Relaxed structures: Fm-3m TmN(100) on P4mm BaTiO3(110)

6 cells of TmN(100) on 3 of BaTiO3(110), with [011] along [1-11]; the film is strained by +2.6% and −3.0% in the plane and +0.2% along its normal. The learned potential PET-MAD placed the film on the substrate, for up to three pairs of terminations. DFT then relaxed up to 6 Å on each side of the interface, with the rest of the substrate held and the rest of the film rigid, and the same atoms of each slab alone.

The interface (21 Ba, 60 N, 63 O, 21 Ti and 60 Tm atoms), relaxed in r2SCAN+rVV10:
225
Lattice="4.0379 5.6231 0 -8.0758 5.6231 0 0 0 57.6" pbc="T T F"
O -6.103 7.019 7.113
O -2.065 7.019 7.113
O 1.973 7.019 7.113
Ba -4.04 5.618 8.135
Ba -0.002 5.618 8.135
Ba -4.04 11.241 8.135
O -4.111 2.929 8.296
O -0.074 2.929 8.296
O -4.111 8.552 8.296
Ti -1.979 2.592 8.377
Ti -6.017 8.215 8.377
Ti -1.979 8.215 8.377
O -6.12 4.353 9.62
O -2.082 4.353 9.62
O 1.956 4.353 9.62
O -2.053 1.456 9.784
O -6.091 7.079 9.784
O -2.053 7.079 9.784
Ba 0.016 2.79 11.134
Ti -5.972 5.542 11.09
Ti -1.935 5.542 11.09
Ti 2.103 5.542 11.09
O -4.129 5.612 11.088
O -0.091 5.612 11.088
O 3.947 5.612 11.088
Ba -4.022 8.413 11.134
Ba 0.016 8.413 11.134
O -2.063 4.217 12.516
O 1.974 4.217 12.516
O -6.101 7.029 12.516
O -2.063 7.029 12.516
O 1.974 7.029 12.516
O -2.063 9.841 12.516
Ti -1.951 2.812 13.922
O -0.085 2.812 13.922
Ba -8.063 5.623 13.922
Ba -4.025 5.623 13.922
Ba 0.013 5.623 13.922
Ti -5.989 8.435 13.922
O -4.123 8.435 13.922
Ti -1.951 8.435 13.922
O -0.085 8.435 13.922
O -2.063 4.217 15.327
O 1.974 4.217 15.327
O -6.101 7.029 15.327
O -2.063 7.029 15.327
O 1.974 7.029 15.327
O -2.063 9.841 15.327
Ba -4.025 2.812 16.733
Ba 0.013 2.812 16.733
Ti -5.989 5.623 16.733
O -4.123 5.623 16.733
Ti -1.951 5.623 16.733
O -0.085 5.623 16.733
Ti 2.087 5.623 16.733
O 3.953 5.623 16.733
Ba -4.025 8.435 16.733
O -2.063 4.217 18.139
O 1.974 4.217 18.139
O -6.101 7.029 18.139
O -2.063 7.029 18.139
O 1.974 7.029 18.139
O -2.063 9.841 18.139
Ti -1.951 2.812 19.545
O -0.085 2.812 19.545
Ba -8.063 5.623 19.545
Ba -4.025 5.623 19.545
Ba 0.013 5.623 19.545
Ti -5.989 8.435 19.545
O -4.123 8.435 19.545
Ti -1.951 8.435 19.545
O -0.085 8.435 19.545
O -6.114 7.096 20.917
O -2.053 9.862 20.93
O -2.058 4.225 21.049
O 1.986 4.267 21.008
O -2.05 7.034 21.009
O 1.937 7.061 20.954
Ba 0.036 2.862 22.284
Ti -5.98 5.575 22.328
O -0.087 0.086 22.351
Ti -1.987 5.638 22.405
Ti 2.117 5.618 22.356
O -4.109 5.652 22.368
Ba -0.023 8.443 22.394
Ba -3.981 8.455 22.37
O -0.127 5.634 22.482
O -1.986 1.567 23.711
O -6.174 4.38 23.672
O -6.074 7.14 23.696
O -2.061 7.087 23.813
O 2.038 4.419 23.886
O -2.23 4.275 24.036
Ti -5.985 8.331 25.043
Ti -1.724 2.747 25.082
O 0.071 3.01 25.195
O -4.078 8.63 25.247
Ba 0.021 0.035 25.27
Ba -4.408 5.307 25.357
Ba 0.036 5.749 25.382
Ti -2.344 7.871 25.493
O -0.721 8.505 26.011
O -2.034 1.476 26.315
O -2.368 6.317 26.343
O -5.986 7.184 26.372
Tm -0.518 8.603 28.407
N 2.507 4.381 28.521
N -4.888 5.292 28.547
Tm -2.497 5.801 28.518
Tm 2.18 6.74 28.508
Tm -5.256 7.647 28.459
N -2.182 3.506 28.594
Tm 0.143 3.88 28.634
N -0.173 6.209 28.581
N -2.872 8.193 28.584
N 0.429 1.535 28.686
Tm -3.208 10.474 28.675
Tm 0.492 1.573 30.929
Tm -2.23 3.435 30.898
N 0.165 3.913 30.893
Tm 2.501 4.375 30.913
Tm -4.863 5.324 30.887
N -2.547 5.8 30.919
Tm -0.173 6.284 30.891
N 2.153 6.724 30.94
N -5.233 7.662 30.909
Tm -2.866 8.111 30.891
N -0.512 8.6 30.901
N -3.217 10.466 30.901
N 0.489 1.571 33.292
N -2.203 3.445 33.292
Tm 0.152 3.914 33.292
N 2.508 4.383 33.292
N -4.895 5.32 33.292
Tm -2.54 5.788 33.292
N -0.184 6.257 33.292
Tm 2.171 6.726 33.292
Tm -5.231 7.663 33.292
N -2.876 8.131 33.292
Tm -0.521 8.6 33.292
Tm -3.213 10.474 33.292
Tm 0.489 1.571 35.685
Tm -2.203 3.445 35.685
N 0.152 3.914 35.685
Tm 2.508 4.383 35.685
Tm -4.895 5.32 35.685
N -2.54 5.788 35.685
Tm -0.184 6.257 35.685
N 2.171 6.726 35.685
N -5.231 7.663 35.685
Tm -2.876 8.131 35.685
N -0.521 8.6 35.685
N -3.213 10.474 35.685
N 0.489 1.571 38.079
N -2.203 3.445 38.079
Tm 0.152 3.914 38.079
N 2.508 4.383 38.079
N -4.895 5.32 38.079
Tm -2.54 5.788 38.079
N -0.184 6.257 38.079
Tm 2.171 6.726 38.079
Tm -5.231 7.663 38.079
N -2.876 8.131 38.079
Tm -0.521 8.6 38.079
Tm -3.213 10.474 38.079
Tm 0.489 1.571 40.473
Tm -2.203 3.445 40.473
N 0.152 3.914 40.473
Tm 2.508 4.383 40.473
Tm -4.895 5.32 40.473
N -2.54 5.788 40.473
Tm -0.184 6.257 40.473
N 2.171 6.726 40.473
N -5.231 7.663 40.473
Tm -2.876 8.131 40.473
N -0.521 8.6 40.473
N -3.213 10.474 40.473
N 0.489 1.571 42.867
N -2.203 3.445 42.867
Tm 0.152 3.914 42.867
N 2.508 4.383 42.867
N -4.895 5.32 42.867
Tm -2.54 5.788 42.867
N -0.184 6.257 42.867
Tm 2.171 6.726 42.867
Tm -5.231 7.663 42.867
N -2.876 8.131 42.867
Tm -0.521 8.6 42.867
Tm -3.213 10.474 42.867
Tm 0.489 1.571 45.261
Tm -2.203 3.445 45.261
N 0.152 3.914 45.261
Tm 2.508 4.383 45.261
Tm -4.895 5.32 45.261
N -2.54 5.788 45.261
Tm -0.184 6.257 45.261
N 2.171 6.726 45.261
N -5.231 7.663 45.261
Tm -2.876 8.131 45.261
N -0.521 8.6 45.261
N -3.213 10.474 45.261
N 0.487 1.573 47.769
N -2.205 3.447 47.769
Tm 0.154 3.912 47.751
N 2.506 4.384 47.769
N -4.896 5.322 47.769
Tm -2.538 5.787 47.751
N -0.186 6.259 47.769
Tm 2.173 6.724 47.751
Tm -5.23 7.661 47.751
N -2.878 8.133 47.769
Tm -0.519 8.598 47.751
Tm -3.211 10.473 47.751
N 0.151 3.913 50.119
N -2.541 5.788 50.119
N 2.17 6.725 50.119
N -5.233 7.662 50.119
N -0.522 8.599 50.119
N -3.214 10.474 50.119
Tm 0.488 1.569 50.173
Tm -2.203 3.443 50.173
Tm 2.507 4.38 50.173
Tm -4.895 5.317 50.173
Tm -0.184 6.255 50.173
Tm -2.876 8.129 50.173

The strained slab of Fm-3m TmN(100) alone (60 N and 60 Tm atoms), relaxed in r2SCAN+rVV10:
120
Lattice="4.0379 5.6231 0 -8.0758 5.6231 0 0 0 35.84" pbc="T T F"
Tm 0.18 3.945 7.216
Tm -2.512 5.82 7.216
Tm 2.199 6.757 7.216
Tm -5.204 7.694 7.216
Tm -0.493 8.631 7.216
Tm -3.185 10.506 7.216
N 0.516 1.603 7.25
N -2.176 3.477 7.25
N 2.535 4.414 7.25
N -4.867 5.351 7.25
N -0.156 6.289 7.25
N -2.849 8.163 7.25
Tm 0.517 1.602 9.544
Tm -2.175 3.477 9.544
N 0.18 3.946 9.528
Tm 2.535 4.414 9.544
Tm -4.867 5.351 9.544
N -2.512 5.82 9.528
Tm -0.156 6.288 9.544
N 2.199 6.757 9.528
N -5.204 7.694 9.528
Tm -2.848 8.163 9.544
N -0.493 8.632 9.528
N -3.185 10.506 9.528
N 0.516 1.603 11.934
N -2.175 3.477 11.934
Tm 0.18 3.946 11.934
N 2.535 4.414 11.934
N -4.867 5.351 11.934
Tm -2.512 5.82 11.934
N -0.156 6.289 11.934
Tm 2.199 6.757 11.934
Tm -5.204 7.694 11.934
N -2.849 8.163 11.934
Tm -0.493 8.632 11.934
Tm -3.185 10.506 11.934
Tm 0.516 1.603 14.328
Tm -2.175 3.477 14.328
N 0.18 3.946 14.328
Tm 2.535 4.414 14.328
Tm -4.867 5.351 14.328
N -2.512 5.82 14.328
Tm -0.156 6.289 14.328
N 2.199 6.757 14.328
N -5.204 7.694 14.328
Tm -2.849 8.163 14.328
N -0.493 8.632 14.328
N -3.185 10.506 14.328
N 0.516 1.603 16.722
N -2.175 3.477 16.722
Tm 0.18 3.946 16.722
N 2.535 4.414 16.722
N -4.867 5.351 16.722
Tm -2.512 5.82 16.722
N -0.156 6.289 16.722
Tm 2.199 6.757 16.722
Tm -5.204 7.694 16.722
N -2.849 8.163 16.722
Tm -0.493 8.632 16.722
Tm -3.185 10.506 16.722
Tm 0.516 1.603 19.116
Tm -2.175 3.477 19.116
N 0.18 3.946 19.116
Tm 2.535 4.414 19.116
Tm -4.867 5.351 19.116
N -2.512 5.82 19.116
Tm -0.156 6.289 19.116
N 2.199 6.757 19.116
N -5.204 7.694 19.116
Tm -2.849 8.163 19.116
N -0.493 8.632 19.116
N -3.185 10.506 19.116
N 0.516 1.603 21.51
N -2.175 3.477 21.51
Tm 0.18 3.946 21.51
N 2.535 4.414 21.51
N -4.867 5.351 21.51
Tm -2.512 5.82 21.51
N -0.156 6.289 21.51
Tm 2.199 6.757 21.51
Tm -5.204 7.694 21.51
N -2.849 8.163 21.51
Tm -0.493 8.632 21.51
Tm -3.185 10.506 21.51
Tm 0.516 1.603 23.904
Tm -2.175 3.477 23.904
N 0.18 3.946 23.904
Tm 2.535 4.414 23.904
Tm -4.867 5.351 23.904
N -2.512 5.82 23.904
Tm -0.156 6.289 23.904
N 2.199 6.757 23.904
N -5.204 7.694 23.904
Tm -2.849 8.163 23.904
N -0.493 8.632 23.904
N -3.185 10.506 23.904
N 0.515 1.604 26.412
N -2.177 3.479 26.412
Tm 0.182 3.944 26.394
N 2.534 4.416 26.412
N -4.869 5.353 26.412
Tm -2.51 5.819 26.394
N -0.158 6.29 26.412
Tm 2.201 6.756 26.394
Tm -5.202 7.693 26.394
N -2.85 8.165 26.412
Tm -0.491 8.63 26.394
Tm -3.183 10.505 26.394
Tm 0.516 1.6 28.815
Tm -2.176 3.475 28.815
N 0.179 3.945 28.761
Tm 2.535 4.412 28.815
Tm -4.868 5.349 28.815
N -2.513 5.819 28.761
Tm -0.157 6.286 28.815
N 2.198 6.756 28.761
N -5.205 7.694 28.761
Tm -2.849 8.161 28.815
N -0.494 8.631 28.761
N -3.186 10.505 28.761
